Relaxed point defects in HfTi2N4 (Cmcm)

Each is one defect in a periodic cell, named by the atoms that it adds and removes. Nearby atoms may have rearranged, and its site needn't be the most stable one. Unless it was free, the lattice is the bulk crystal's, which may come from another functional.

One interstitial Ge atom (GeHf10N40Ti20), relaxed in r2SCAN with the lattice free:
71
Lattice="7.4433 -4.9062 0 14.8867 0 0 0 0 10.0631" pbc="T T T"
N 7.423 -4.885 0.061
N 10.409 -4.868 0.129
N 13.396 -4.885 0.061
Ti 4.42 -1.282 0.733
Ti 16.399 -1.282 0.733
Ti 7.393 -1.242 0.726
Ti 13.426 -1.242 0.726
Ti 10.409 -1.241 0.756
N 5.928 -2.657 1.193
N 14.891 -2.657 1.193
N 17.853 -2.651 1.194
N 8.911 -2.65 1.216
N 11.908 -2.65 1.216
Hf 10.409 -3.843 2.51
Hf 7.409 -3.749 2.51
Hf 13.41 -3.749 2.51
Hf 16.359 -3.709 2.51
Hf 19.347 -3.709 2.51
N 1.444 -0.428 2.51
N 4.488 -0.428 2.51
N 7.459 -0.394 2.51
N 10.409 -0.397 2.51
N 13.36 -0.394 2.51
N 5.928 -2.657 3.828
N 14.891 -2.657 3.828
N 17.853 -2.651 3.826
N 8.911 -2.65 3.805
N 11.908 -2.65 3.805
Ti 4.42 -1.282 4.287
Ti 16.399 -1.282 4.287
Ti 7.393 -1.242 4.294
Ti 10.409 -1.241 4.264
Ti 13.426 -1.242 4.294
N 10.409 -4.868 4.892
N 7.423 -4.885 4.96
N 13.396 -4.885 4.96
N 8.929 -0.021 5.043
N 11.89 -0.021 5.043
Ti 8.752 -3.593 5.473
Ti 12.067 -3.593 5.473
Ti 17.853 -3.688 5.676
Ti 5.88 -3.6 5.711
Ti 14.938 -3.6 5.711
N 4.47 -2.265 6.207
N 16.349 -2.265 6.207
N 7.425 -2.242 6.198
N 10.409 -2.24 6.219
N 13.394 -2.242 6.198
N 8.971 -4.575 7.542
N 11.848 -4.575 7.542
N 14.828 -4.5 7.542
N 17.853 -4.454 7.542
N 20.878 -4.5 7.542
Ge 10.409 -3.517 7.542
Hf 2.966 -1.433 7.542
Hf 5.928 -1.197 7.542
Hf 14.891 -1.197 7.542
Hf 8.864 -1.035 7.542
Hf 11.955 -1.035 7.542
N 4.47 -2.265 8.877
N 16.349 -2.265 8.877
N 7.425 -2.242 8.886
N 10.409 -2.24 8.865
N 13.394 -2.242 8.886
Ti 17.853 -3.688 9.408
Ti 5.88 -3.6 9.373
Ti 14.938 -3.6 9.373
Ti 8.752 -3.593 9.611
Ti 12.067 -3.593 9.611
N 8.929 -0.021 10.04
N 11.89 -0.021 10.04
